Relaxed structures from a DFT study of interstitial O in amorphous Ga-Zn oxide (Ga:Zn = 1:5)

They can include metastable forms and reference structures, such as a clean host or a free molecule. Learned potentials proposed many of the starting structures, and made any amorphous part.

A periodic cell (Ga12O79Zn60), relaxed in r2SCAN:
151
Lattice="12.428 0 0 0 12.428 0 0 0 12.428" pbc="T T T"
O 8.983 8.854 0.03
Zn 4.722 9.418 0.088
O 5.786 7.699 0.172
O 3.161 3.537 0.308
Zn 5.876 5.638 0.534
O 0.11 8.108 0.488
O 9.751 3.437 0.643
O 6.229 3.576 0.639
O 0.64 11.556 0.583
Zn 2.698 11.457 0.697
Zn 6.556 12.172 0.81
Zn 7.491 7.841 1.042
Zn 7.983 2.74 1.219
O 8.704 11.752 1.176
Zn 1.878 4.661 1.28
Zn 9.416 5.371 1.257
O 12.401 4.916 1.411
Zn 0.186 9.84 1.368
Ga 9.238 10.049 1.442
O 7.677 5.987 1.616
O 2.53 0.769 1.699
O 2.252 6.937 1.702
O 3.828 10.11 1.696
Zn 4.64 3.514 1.878
Zn 11.157 3.536 1.995
Zn 0.269 6.819 1.999
Zn 0.638 0.504 2.05
O 10.866 10.055 2.225
O 5.108 5.356 2.415
Zn 2.76 8.714 2.508
O 8.024 9.132 2.455
O 6.31 12.314 2.718
O 12.173 2.141 2.754
Zn 8.316 0.138 2.969
O 8.065 2.116 3.026
Zn 3.458 6.081 3.05
O 1.094 9.516 3.138
Zn 4.915 10.986 3.124
O 2.445 4.38 3.151
O 9.985 4.628 3.197
Zn 6.811 5.522 3.395
Zn 3.318 1.073 3.471
O 11.655 7.06 3.528
O 4.695 2.528 3.589
Zn 0.93 3.333 3.837
Ga 11.125 10.933 3.802
O 0.131 12.122 3.813
Zn 6.334 1.582 3.966
O 3.574 7.745 3.995
Zn 11.166 1.197 4.126
Ga 7.646 8.959 4.18
O 3.562 11.789 4.243
O 9.764 12.138 4.183
Zn 8.858 3.358 4.333
Zn 1.81 11.027 4.271
Ga 10.991 5.627 4.408
O 6.922 7.241 4.407
O 6.034 9.891 4.431
Zn 0.078 8.462 4.547
Zn 3.487 3.613 4.737
O 2.125 2.078 4.757
O 7.379 4.438 4.934
Zn 5.234 8.092 4.861
O 12.288 4.407 5.13
O 11.322 9.866 5.249
O 7.203 0.61 5.44
O 10.14 2.196 5.407
Zn 6.485 11.343 5.607
Zn 2.664 8.11 5.693
O 8.628 8.894 5.716
Zn 8.274 6.811 5.825
O 10.056 6.182 5.864
O 0.925 7.357 5.946
O 1.959 9.9 5.851
Zn 9.032 0.631 6.154
O 2.934 4.735 6.182
Zn 1.151 5.439 6.299
Zn 1.873 1.433 6.472
Zn 11.48 3.158 6.467
Ga 9.987 9.843 6.501
O 4.361 7.872 6.596
Zn 6.951 4.327 6.805
O 7.189 6.356 7.334
O 6.123 10.597 7.319
O 9.187 11.324 7.3
O 4.645 1.358 7.373
O 1.192 12.301 7.358
Zn 5.135 6.401 7.471
Ga 1.953 10.662 7.452
O 7.686 2.767 7.729
Zn 10.567 5.909 7.692
Zn 0.283 7.83 7.71
O 3.337 1.955 7.776
O 0.598 2.523 7.778
Zn 3.483 3.987 7.858
O 10.611 4.001 7.95
O 11.054 9.104 7.896
Zn 4.996 9.157 7.911
O 5.301 4.586 7.973
Zn 4.809 11.959 7.977
O 0.155 5.9 8.057
Zn 12.152 0.825 8.249
O 10.202 1.278 8.164
O 3.566 10.537 8.392
Zn 6.266 1.814 8.634
Ga 9.312 2.876 8.556
Zn 7.504 10.939 8.673
O 1.219 9.417 8.765
Zn 0.172 4.175 9.028
Ga 7.417 7.156 9.022
O 9.428 6.647 9.059
O 5.504 7.679 9.067
Zn 9.888 12.082 9.104
Ga 12.005 10.025 9.345
Zn 2.1 2.014 9.421
Zn 9.799 8.489 9.403
O 7.917 8.97 9.381
O 6.139 12.388 9.364
O 2.407 3.951 9.514
O 11.844 11.81 9.598
Zn 5.939 4.651 9.887
O 5.603 2.805 10.136
Zn 2.807 9.811 10.115
O 9.076 3.411 10.313
O 8.678 11.407 10.349
O 7.248 5.933 10.431
Zn 9.116 5.397 10.591
O 11.154 9.088 10.598
O 11.93 3.703 10.779
Zn 4.914 7.309 10.848
Zn 5.086 11.931 10.914
O 1.678 1.164 10.994
Ga 2.987 4.605 11.147
O 4.617 5.422 11.214
Zn 7.787 9.837 11.19
O 3.303 8.362 11.269
Zn 0.065 0.187 11.418
Ga 10.448 2.83 11.417
O 3.438 11.066 11.391
O 10.752 1.051 11.625
O 1.585 5.678 11.672
Ga 6.013 2.243 11.783
Zn 9.051 0.179 11.851
Zn 12.121 5.25 11.893
O 10.305 6.077 12.049
O 6.236 10.637 12.027
Zn 10.77 7.979 12.102
Zn 1.921 7.505 12.232
O 4.828 0.93 12.293
O 7.538 1.32 12.312
Zn 2.955 1.598 12.385

A periodic cell (Ga12O79Zn60), relaxed in HSE06:
151
Lattice="12.428 0 0 0 12.428 0 0 0 12.428" pbc="T T T"
O 8.988 8.865 0.037
Zn 4.727 9.42 0.094
O 5.795 7.705 0.168
O 3.157 3.547 0.307
Zn 5.881 5.644 0.541
O 0.109 8.116 0.488
O 9.755 3.439 0.637
O 6.233 3.574 0.646
O 0.636 11.552 0.583
Zn 2.696 11.454 0.698
Zn 6.568 12.175 0.81
Zn 7.498 7.843 1.043
Zn 7.989 2.738 1.214
O 8.712 11.75 1.18
Zn 1.881 4.676 1.28
Zn 9.422 5.373 1.257
O 12.402 4.918 1.409
Zn 0.175 9.843 1.38
Ga 9.236 10.049 1.45
O 7.684 5.991 1.618
O 2.526 0.769 1.692
O 2.25 6.935 1.7
O 3.823 10.101 1.696
Zn 4.646 3.518 1.883
Zn 0.639 0.503 2.048
Zn 11.16 3.537 1.989
Zn 0.264 6.823 1.992
O 10.858 10.055 2.233
O 5.11 5.358 2.415
Zn 2.756 8.71 2.516
O 8.033 9.128 2.46
O 6.309 12.308 2.712
O 12.17 2.143 2.752
Zn 8.313 0.14 2.973
O 8.066 2.115 3.021
Zn 3.459 6.084 3.042
O 1.091 9.508 3.143
Zn 4.91 10.985 3.123
O 2.44 4.386 3.154
O 9.992 4.625 3.194
Zn 6.813 5.529 3.398
Zn 3.306 1.074 3.47
O 11.664 7.049 3.533
O 4.689 2.521 3.587
Zn 0.928 3.334 3.839
Ga 11.13 10.931 3.803
O 0.128 12.116 3.805
Zn 6.331 1.576 3.951
O 3.579 7.743 3.994
Zn 11.162 1.189 4.111
Ga 7.646 8.956 4.177
O 3.554 11.787 4.231
O 9.77 12.131 4.176
Zn 8.854 3.358 4.328
Zn 1.804 11.02 4.282
Ga 10.988 5.625 4.405
O 6.925 7.245 4.411
O 6.044 9.891 4.425
Zn 0.071 8.455 4.555
Zn 3.47 3.603 4.735
O 2.112 2.073 4.761
O 7.372 4.43 4.933
Zn 5.235 8.103 4.856
O 12.281 4.408 5.13
O 11.319 9.868 5.247
O 7.209 0.596 5.417
O 10.145 2.188 5.399
Zn 6.48 11.337 5.615
Zn 2.674 8.115 5.689
O 8.636 8.903 5.704
Zn 8.273 6.831 5.835
O 10.047 6.172 5.855
O 1.967 9.9 5.862
O 0.938 7.362 5.954
Zn 9.031 0.623 6.134
O 2.922 4.72 6.188
Zn 1.146 5.442 6.295
Zn 1.877 1.444 6.488
Zn 11.468 3.16 6.463
Ga 9.989 9.846 6.497
O 4.37 7.872 6.59
Zn 6.955 4.324 6.808
O 7.196 6.362 7.342
O 6.113 10.6 7.323
O 9.19 11.32 7.296
O 1.188 12.294 7.347
O 4.623 1.352 7.406
Zn 5.154 6.415 7.483
Ga 1.947 10.66 7.459
O 7.689 2.765 7.738
Zn 10.558 5.9 7.683
Zn 0.303 7.829 7.718
O 3.354 1.948 7.779
O 0.597 2.515 7.791
Zn 3.49 3.988 7.862
O 10.606 3.994 7.947
O 11.052 9.107 7.889
Zn 4.986 9.156 7.906
O 5.303 4.595 7.97
Zn 4.803 11.949 8.007
O 0.142 5.903 8.054
Zn 12.148 0.81 8.237
O 10.204 1.277 8.165
O 3.554 10.528 8.396
Zn 6.267 1.811 8.647
Ga 9.314 2.868 8.555
Zn 7.502 10.935 8.672
O 1.21 9.418 8.766
Zn 0.152 4.174 9.019
Ga 7.416 7.159 9.03
O 9.423 6.643 9.05
O 5.507 7.686 9.071
Zn 9.893 12.076 9.098
Ga 11.997 10.016 9.341
Zn 2.086 2.035 9.421
Zn 9.796 8.482 9.379
O 7.917 8.97 9.385
O 6.139 12.382 9.369
O 2.422 3.959 9.519
O 11.843 11.796 9.593
Zn 5.931 4.657 9.886
O 5.633 2.81 10.148
Zn 2.811 9.814 10.123
O 9.09 3.411 10.305
O 8.68 11.417 10.345
O 7.25 5.936 10.427
Zn 9.116 5.398 10.583
O 11.151 9.068 10.579
O 11.923 3.71 10.775
Zn 4.909 7.306 10.852
Zn 5.092 11.936 10.934
O 1.677 1.169 10.989
Ga 2.987 4.61 11.151
O 4.615 5.423 11.215
Zn 7.801 9.848 11.191
O 3.304 8.366 11.274
Zn 0.069 0.187 11.415
Ga 10.45 2.832 11.413
O 3.436 11.073 11.391
O 10.755 1.058 11.62
O 1.585 5.679 11.668
Ga 6.018 2.247 11.793
Zn 9.058 0.179 11.856
Zn 12.121 5.246 11.896
O 10.304 6.081 12.047
O 6.241 10.639 12.033
Zn 10.77 7.982 12.096
Zn 1.917 7.5 12.23
O 4.829 0.944 12.291
O 7.54 1.319 12.314
Zn 2.951 1.609 12.384

A periodic cell (Ga12O79Zn60, charge -1, net moment 1 μB), relaxed in r2SCAN:
151
Lattice="12.428 0 0 0 12.428 0 0 0 12.428" pbc="T T T"
Zn 2.919 1.66 0.061
Zn 4.75 9.385 0.075
O 5.811 7.687 0.222
O 3.192 3.594 0.383
O 0.133 8.086 0.383
O 0.595 11.551 0.545
O 9.786 3.462 0.604
Zn 5.885 5.668 0.609
Zn 2.643 11.444 0.65
O 6.246 3.604 0.706
Zn 6.528 12.186 0.688
Zn 7.51 7.855 1.097
O 8.656 11.76 1.058
Zn 8.035 2.749 1.189
Zn 9.441 5.388 1.231
Zn 1.895 4.713 1.332
Zn 0.159 9.81 1.278
O 12.419 4.926 1.35
Ga 9.181 10.064 1.379
O 2.286 6.882 1.648
O 3.794 10.086 1.629
O 2.475 0.739 1.715
O 7.717 6.005 1.666
Zn 4.659 3.56 1.937
Zn 0.27 6.856 1.935
Zn 0.556 0.507 1.973
Zn 11.183 3.562 1.988
O 10.826 10 2.112
O 5.143 5.384 2.505
Zn 2.749 8.673 2.479
O 7.979 9.226 2.484
O 6.248 12.315 2.589
O 12.167 2.137 2.755
Zn 8.239 0.104 2.874
O 8.065 2.093 2.988
O 1.037 9.405 3.047
Zn 4.96 10.917 2.989
Zn 3.459 6.083 3.093
O 2.433 4.395 3.215
O 10.004 4.615 3.218
Zn 3.237 1.092 3.479
Zn 6.883 5.565 3.464
O 11.757 7.015 3.524
O 4.663 2.495 3.582
Ga 11.048 10.839 3.709
O 0.04 12.054 3.702
Zn 6.321 1.579 3.899
Zn 0.918 3.297 3.896
O 3.402 11.672 3.939
O 3.557 7.758 4.007
Zn 11.159 1.124 4.104
O 9.681 12.043 4.064
Ga 7.606 9.097 4.234
Zn 1.631 10.916 4.162
Zn 8.882 3.307 4.343
Ga 11.006 5.636 4.428
O 6.971 7.316 4.439
O 5.936 9.927 4.417
Zn 0.087 8.371 4.664
O 2.135 2.054 4.797
Zn 3.491 3.598 4.76
O 7.418 4.406 4.945
Zn 5.237 8.087 4.86
O 12.267 4.385 5.135
O 11.309 9.818 5.169
O 7.058 0.527 5.336
O 10.097 2.044 5.378
Zn 2.685 8.125 5.749
Zn 5.903 11.465 5.672
O 10.19 6.447 5.84
O 8.616 9.024 5.75
O 1.859 9.872 5.782
Zn 8.896 0.454 5.906
Zn 8.37 6.962 5.867
O 1.005 7.262 6.041
O 3.983 11.999 6.154
O 2.965 4.554 6.313
Zn 1.178 5.302 6.348
Zn 11.415 3.1 6.475
Ga 10.058 9.888 6.508
Zn 2.1 1.608 6.639
O 4.4 7.923 6.619
Zn 7.093 4.357 6.845
Ga 2.493 11.078 6.95
O 1.248 12.378 7.224
O 7.252 6.393 7.32
O 9.316 11.442 7.254
O 10.104 4.095 7.448
O 6.17 10.643 7.4
Zn 5.179 6.434 7.481
O 0.552 2.648 7.631
Zn 10.638 5.905 7.671
O 7.644 2.685 7.757
Zn 3.687 3.727 7.921
Zn 0.56 7.663 7.901
O 11.097 9.164 7.891
O 3.59 1.685 8.026
O 5.385 4.622 7.989
Zn 5.012 9.246 7.979
Zn 4.677 12.261 7.966
O 0.179 5.74 8.098
Zn 12.315 0.874 8.236
O 3.538 10.55 8.415
O 10.425 1.426 8.461
Ga 9.318 2.89 8.518
Zn 7.575 10.986 8.578
Zn 6.429 1.843 8.874
O 9.509 6.693 9.049
Ga 7.471 7.2 9.007
Zn 0.549 4.056 9.095
O 5.544 7.703 9.071
O 1.201 9.019 9.095
Zn 10.027 12.105 9.08
Zn 9.849 8.55 9.339
O 7.957 9.004 9.343
Ga 12.115 9.982 9.333
O 5.949 0.088 9.355
Zn 2.559 1.757 9.594
O 2.545 3.825 9.579
O 11.986 11.795 9.553
Zn 5.983 4.727 9.907
Zn 2.732 9.791 10.059
O 5.575 2.899 10.208
O 8.611 11.522 10.21
O 9.098 3.471 10.272
O 7.306 5.99 10.424
Zn 9.18 5.44 10.554
O 11.008 9.347 10.638
O 11.9 3.782 10.684
Zn 4.975 7.326 10.854
Zn 4.929 11.944 10.881
O 1.622 1.325 11.093
Zn 7.791 9.894 11.113
Ga 3.041 4.612 11.178
Ga 10.479 2.843 11.348
O 4.66 5.451 11.268
O 3.396 8.42 11.303
O 3.245 11.173 11.289
Zn 0.074 0.17 11.352
O 10.766 1.069 11.641
O 1.611 5.704 11.553
Zn 9.04 0.232 11.761
Zn 12.149 5.285 11.84
Ga 5.959 2.299 11.851
O 6.169 10.655 11.912
O 10.329 6.129 12.043
Zn 10.758 8.034 11.989
Zn 1.969 7.508 12.159
O 4.78 0.961 12.29
O 7.517 1.366 12.252
O 8.903 8.859 12.425

A periodic cell (Ga12O79Zn60, charge -1, net moment 1 μB), relaxed in HSE06:
151
Lattice="12.428 0 0 0 12.428 0 0 0 12.428" pbc="T T T"
O 8.906 8.867 0.006
Zn 2.926 1.66 0.072
Zn 4.728 9.407 0.055
O 5.804 7.702 0.216
O 3.188 3.594 0.384
O 0.126 8.093 0.393
O 0.6 11.549 0.544
O 9.789 3.464 0.604
Zn 5.891 5.68 0.609
Zn 2.644 11.44 0.644
O 6.249 3.603 0.708
Zn 6.534 12.194 0.687
Zn 7.5 7.867 1.091
O 8.665 11.759 1.06
Zn 8.037 2.749 1.185
Zn 9.442 5.393 1.229
Zn 1.897 4.734 1.326
Zn 0.146 9.817 1.291
O 12.418 4.935 1.363
Ga 9.175 10.064 1.385
O 3.796 10.089 1.644
O 2.484 0.726 1.725
O 7.721 6.017 1.661
O 2.281 6.89 1.651
Zn 4.665 3.568 1.939
Zn 0.268 6.866 1.945
Zn 0.565 0.507 1.973
Zn 11.184 3.566 1.987
O 10.815 10.006 2.121
O 5.146 5.389 2.498
Zn 2.749 8.678 2.491
O 7.976 9.231 2.486
O 6.25 12.316 2.587
O 12.167 2.14 2.75
Zn 8.243 0.112 2.865
O 8.068 2.096 2.985
O 1.037 9.407 3.049
Zn 4.984 10.904 2.984
Zn 3.464 6.092 3.077
O 2.439 4.402 3.209
O 10.01 4.623 3.216
Zn 3.239 1.105 3.484
Zn 6.883 5.577 3.462
O 11.767 7.016 3.542
O 4.667 2.496 3.581
Ga 11.043 10.845 3.709
O 0.034 12.055 3.693
Zn 6.327 1.58 3.896
Zn 0.922 3.305 3.889
O 3.568 7.757 4.004
O 3.404 11.67 3.963
Zn 11.149 1.127 4.086
O 9.685 12.05 4.057
Ga 7.607 9.091 4.23
Zn 1.597 10.913 4.183
Zn 8.88 3.316 4.337
Ga 11.007 5.636 4.429
O 6.972 7.321 4.444
O 5.948 9.929 4.417
Zn 0.079 8.373 4.688
O 2.131 2.059 4.794
Zn 3.483 3.597 4.753
O 7.408 4.402 4.94
Zn 5.24 8.101 4.867
O 12.266 4.385 5.131
O 11.308 9.835 5.17
O 7.053 0.532 5.337
O 10.102 2.051 5.37
Zn 2.691 8.12 5.738
O 8.632 9.027 5.729
Zn 5.907 11.465 5.684
O 10.178 6.427 5.838
O 1.858 9.862 5.782
Zn 8.893 0.468 5.899
Zn 8.368 6.977 5.878
O 1.016 7.263 6.058
O 3.961 11.987 6.103
O 2.96 4.55 6.311
Zn 1.175 5.301 6.345
Zn 11.416 3.103 6.475
Ga 10.052 9.905 6.501
Zn 2.091 1.602 6.637
O 4.4 7.915 6.617
Zn 7.09 4.355 6.843
Ga 2.49 11.078 6.934
O 9.302 11.448 7.243
O 1.235 12.366 7.192
O 7.254 6.396 7.328
O 6.164 10.63 7.395
O 10.126 4.087 7.471
Zn 5.191 6.441 7.493
O 0.549 2.633 7.641
Zn 10.635 5.901 7.671
O 7.651 2.694 7.767
Zn 3.682 3.728 7.916
Zn 0.611 7.635 7.929
O 11.072 9.192 7.888
O 3.579 1.69 8.013
O 5.382 4.621 7.985
Zn 5.005 9.242 7.97
Zn 4.651 12.25 7.961
O 0.182 5.733 8.104
Zn 12.304 0.854 8.215
O 10.417 1.414 8.446
O 3.52 10.547 8.399
Ga 9.324 2.883 8.519
Zn 7.566 10.984 8.569
Zn 6.423 1.849 8.873
O 9.505 6.694 9.044
Ga 7.465 7.199 9.015
Zn 0.541 4.048 9.098
O 5.54 7.7 9.076
O 1.187 9.013 9.113
Zn 10.026 12.096 9.069
O 5.944 0.091 9.331
Zn 9.835 8.552 9.318
O 7.945 8.999 9.348
Ga 12.099 9.97 9.326
O 11.984 11.78 9.546
Zn 2.559 1.781 9.591
O 2.548 3.831 9.588
Zn 5.972 4.73 9.902
Zn 2.736 9.788 10.054
O 5.591 2.9 10.217
O 8.612 11.524 10.205
O 9.118 3.469 10.268
O 7.305 5.986 10.419
Zn 9.179 5.442 10.545
O 11.001 9.324 10.623
O 11.913 3.767 10.703
Zn 4.962 7.322 10.859
Zn 4.958 11.95 10.883
O 1.652 1.287 11.092
Zn 7.801 9.899 11.114
Ga 3.042 4.61 11.185
Zn 0.076 0.17 11.344
O 4.656 5.447 11.268
O 3.381 8.406 11.297
O 3.296 11.132 11.308
Ga 10.482 2.842 11.352
O 10.767 1.071 11.636
O 1.613 5.691 11.573
Zn 9.042 0.228 11.76
Ga 5.966 2.303 11.856
Zn 12.145 5.273 11.853
O 6.181 10.661 11.919
O 10.329 6.128 12.039
Zn 10.756 8.034 11.992
Zn 1.954 7.502 12.159
O 4.789 0.968 12.285
O 7.521 1.368 12.253

A periodic cell (Ga12O79Zn60, charge -2), relaxed in r2SCAN:
151
Lattice="12.428 0 0 0 12.428 0 0 0 12.428" pbc="T T T"
O 8.918 8.869 0.004
Zn 4.766 9.374 0.079
O 5.846 7.691 0.212
O 3.18 3.589 0.357
O 0.137 8.094 0.405
O 0.582 11.57 0.539
O 9.793 3.441 0.613
Zn 5.888 5.666 0.591
O 6.267 3.594 0.665
Zn 2.655 11.461 0.719
Zn 6.532 12.188 0.673
O 8.689 11.769 1.043
Zn 7.529 7.857 1.107
Zn 8.028 2.737 1.174
Zn 1.867 4.63 1.347
Zn 9.44 5.371 1.263
Zn 0.178 9.826 1.286
O 12.405 4.91 1.364
Ga 9.194 10.074 1.387
O 2.425 0.834 1.615
O 3.793 10.044 1.605
O 7.708 6.002 1.667
O 2.272 6.881 1.674
Zn 4.677 3.543 1.871
Zn 0.276 6.832 1.94
Zn 0.556 0.513 1.994
Zn 11.186 3.537 2.006
O 10.84 9.993 2.121
O 5.112 5.377 2.485
Zn 2.74 8.681 2.49
O 7.99 9.235 2.491
O 6.28 12.294 2.575
O 12.174 2.143 2.811
Zn 8.255 0.095 2.866
O 8.063 2.085 2.977
Zn 4.916 10.954 2.986
Zn 3.421 6.059 3.103
O 1.032 9.42 3.081
O 2.368 4.38 3.231
O 9.986 4.605 3.208
Zn 3.253 1.107 3.37
Zn 6.848 5.563 3.45
O 4.681 2.521 3.54
O 11.724 6.996 3.506
Ga 11.082 10.837 3.713
O 0.052 12.066 3.73
O 3.388 11.719 3.825
Zn 6.307 1.547 3.863
Zn 0.919 3.244 4.029
O 3.512 7.743 4.022
Zn 11.149 1.118 4.131
O 9.688 12.017 4.063
Ga 7.585 9.121 4.238
Zn 1.714 10.94 4.186
Zn 8.853 3.302 4.339
Ga 10.988 5.615 4.423
O 6.952 7.33 4.414
O 5.916 9.941 4.426
Zn 0.093 8.356 4.61
Zn 3.501 3.629 4.732
O 2.237 2.031 4.83
Zn 5.208 8.095 4.81
O 7.419 4.44 4.937
O 12.203 4.359 5.177
O 11.342 9.809 5.171
O 7.046 0.5 5.309
O 10.048 2.031 5.373
O 8.627 9.007 5.733
Zn 5.831 11.487 5.673
O 10.179 6.443 5.829
Zn 8.354 6.939 5.817
Zn 2.677 8.148 5.787
Zn 8.876 0.426 5.893
O 1.917 9.939 5.859
O 0.979 7.305 6.029
O 2.947 4.731 6.198
Zn 1.103 5.33 6.34
O 4.056 12.074 6.439
Zn 2.782 1.257 6.474
Ga 10.082 9.844 6.489
Zn 11.275 3.089 6.58
O 4.427 7.909 6.593
Zn 7.163 4.342 6.86
Ga 2.573 11.029 7.119
O 9.361 11.408 7.23
O 7.293 6.381 7.313
O 9.803 4.082 7.388
Zn 5.226 6.428 7.427
O 6.28 10.569 7.394
O 1.563 0.082 7.521
O 0.414 2.767 7.701
Zn 10.556 5.822 7.654
O 7.433 2.65 7.818
Zn 3.555 3.984 7.855
Zn 0.438 7.721 7.863
O 11.108 9.13 7.894
O 3.833 2.01 7.982
O 5.371 4.653 7.999
Zn 5.121 9.147 7.969
O 0.086 5.783 8.079
Zn 4.922 11.919 8.141
Zn 12.425 0.976 8.249
O 10.37 1.469 8.379
Ga 9.124 2.828 8.528
O 3.633 10.342 8.498
Zn 7.769 10.842 8.491
Zn 5.827 2 8.646
Ga 7.515 7.14 9.021
Zn 0.487 4.118 9.124
O 9.521 6.649 9.084
O 5.605 7.64 9.079
O 1.189 9.062 9.062
Zn 10.052 12.179 9.07
Ga 12.112 10.021 9.335
Zn 2.589 1.848 9.407
Zn 9.904 8.488 9.377
O 8.01 8.951 9.357
O 5.922 0.22 9.498
O 2.486 3.939 9.546
O 11.992 11.838 9.494
Zn 5.948 4.735 9.92
Zn 2.711 9.75 10.12
O 8.667 11.478 10.177
O 5.385 2.965 10.271
O 9.066 3.44 10.287
O 7.317 5.945 10.446
Zn 9.186 5.397 10.596
O 11.037 9.352 10.647
O 11.861 3.815 10.718
O 1.674 1.333 10.92
Zn 4.992 7.338 10.853
Zn 4.879 11.948 10.925
Zn 7.794 9.896 11.104
Ga 3.035 4.629 11.17
Zn 0.135 0.197 11.315
Ga 10.463 2.828 11.344
O 4.64 5.49 11.3
O 3.402 8.388 11.325
O 3.214 11.153 11.34
O 10.785 1.053 11.589
O 1.592 5.705 11.579
Zn 9.047 0.212 11.724
Ga 5.98 2.269 11.795
Zn 12.133 5.306 11.869
O 6.181 10.643 11.911
Zn 10.765 8.05 12.022
O 10.313 6.142 12.076
O 7.538 1.355 12.226
Zn 1.983 7.489 12.196
O 4.802 0.959 12.35
Zn 2.923 1.658 12.36

A periodic cell (Ga12O79Zn60, charge -2), relaxed in HSE06:
151
Lattice="12.428 0 0 0 12.428 0 0 0 12.428" pbc="T T T"
O 8.919 8.879 0.011
Zn 4.764 9.377 0.083
O 5.851 7.698 0.209
O 3.177 3.599 0.356
O 0.133 8.101 0.409
O 0.578 11.569 0.538
O 9.797 3.441 0.61
Zn 5.896 5.673 0.594
O 6.27 3.593 0.668
Zn 2.651 11.459 0.718
Zn 6.537 12.194 0.677
O 8.694 11.767 1.043
Zn 7.532 7.862 1.107
Zn 8.03 2.734 1.168
Zn 1.873 4.659 1.343
Zn 9.446 5.373 1.264
Zn 0.165 9.831 1.296
O 12.406 4.917 1.369
Ga 9.189 10.075 1.393
O 2.423 0.831 1.616
O 3.792 10.042 1.609
O 7.717 6.008 1.667
O 2.27 6.883 1.674
Zn 4.683 3.548 1.877
Zn 0.273 6.84 1.942
Zn 0.558 0.512 1.994
Zn 11.19 3.54 2.003
O 10.83 9.998 2.128
O 5.118 5.38 2.482
Zn 2.74 8.68 2.499
O 7.994 9.238 2.497
O 6.285 12.289 2.576
O 12.173 2.144 2.809
Zn 8.261 0.1 2.861
O 8.068 2.084 2.972
Zn 4.914 10.955 2.992
Zn 3.43 6.066 3.093
O 1.032 9.418 3.079
O 2.377 4.386 3.226
O 9.995 4.608 3.207
Zn 3.253 1.107 3.372
O 4.685 2.516 3.538
Zn 6.852 5.573 3.451
O 11.734 6.991 3.517
Ga 11.085 10.839 3.714
O 0.05 12.062 3.723
O 3.386 11.72 3.825
Zn 6.314 1.543 3.858
Zn 0.926 3.249 4.019
O 3.527 7.743 4.018
Zn 11.146 1.115 4.118
O 9.694 12.017 4.058
Ga 7.588 9.119 4.238
Zn 1.712 10.938 4.186
Zn 8.856 3.304 4.334
Ga 10.992 5.613 4.424
O 6.954 7.337 4.418
O 5.929 9.947 4.431
Zn 0.092 8.357 4.619
Zn 3.495 3.624 4.727
O 2.239 2.036 4.83
Zn 5.213 8.114 4.815
O 7.414 4.433 4.934
O 12.207 4.358 5.173
O 11.343 9.815 5.168
O 7.049 0.502 5.313
O 10.058 2.03 5.367
O 8.638 9.012 5.723
Zn 5.838 11.491 5.688
O 10.171 6.428 5.824
Zn 8.353 6.95 5.824
Zn 2.686 8.14 5.777
O 1.93 9.929 5.849
Zn 8.882 0.43 5.888
O 0.988 7.309 6.038
O 2.945 4.732 6.195
Zn 1.103 5.335 6.334
O 4.054 12.075 6.444
Zn 2.765 1.252 6.482
Ga 10.089 9.844 6.482
Zn 11.281 3.088 6.582
O 4.433 7.904 6.59
Zn 7.154 4.337 6.856
Ga 2.575 11.027 7.099
O 9.361 11.396 7.225
O 7.297 6.382 7.319
O 9.816 4.071 7.398
Zn 5.244 6.437 7.437
O 6.27 10.564 7.406
O 1.532 0.055 7.473
Zn 10.551 5.816 7.65
O 0.412 2.75 7.718
O 7.431 2.66 7.834
Zn 3.557 3.988 7.848
Zn 0.459 7.709 7.875
O 11.105 9.134 7.889
O 3.817 2.019 7.979
O 5.369 4.657 7.997
Zn 5.106 9.14 7.97
O 0.084 5.78 8.077
Zn 12.414 0.951 8.228
Zn 4.908 11.894 8.15
O 10.352 1.454 8.358
Ga 9.126 2.822 8.526
O 3.613 10.333 8.486
Zn 7.788 10.811 8.469
Zn 5.819 2.006 8.658
Ga 7.515 7.136 9.027
Zn 0.481 4.116 9.124
O 9.516 6.646 9.078
O 5.608 7.641 9.085
O 1.177 9.047 9.086
Zn 10.053 12.171 9.069
Ga 12.103 10.007 9.334
Zn 2.586 1.891 9.418
Zn 9.898 8.483 9.355
O 8.006 8.945 9.359
O 5.879 0.234 9.499
O 2.489 3.96 9.55
O 11.99 11.82 9.493
Zn 5.938 4.738 9.917
Zn 2.712 9.749 10.12
O 8.659 11.482 10.171
O 5.386 2.969 10.284
O 9.084 3.438 10.279
O 7.317 5.94 10.441
Zn 9.185 5.397 10.589
O 11.028 9.33 10.633
O 11.865 3.811 10.727
O 1.681 1.333 10.922
Zn 4.986 7.336 10.858
Zn 4.878 11.956 10.95
Zn 7.799 9.905 11.105
Ga 3.036 4.636 11.175
Zn 0.138 0.198 11.31
Ga 10.467 2.83 11.344
O 4.638 5.492 11.3
O 3.4 8.389 11.329
O 3.21 11.151 11.341
O 10.781 1.056 11.575
O 1.594 5.702 11.589
Zn 9.045 0.212 11.723
Ga 5.978 2.272 11.803
Zn 12.132 5.299 11.877
O 6.181 10.648 11.918
Zn 10.762 8.05 12.025
O 10.312 6.143 12.073
O 7.534 1.356 12.226
Zn 1.975 7.488 12.195
O 4.802 0.97 12.362
Zn 2.919 1.669 12.373
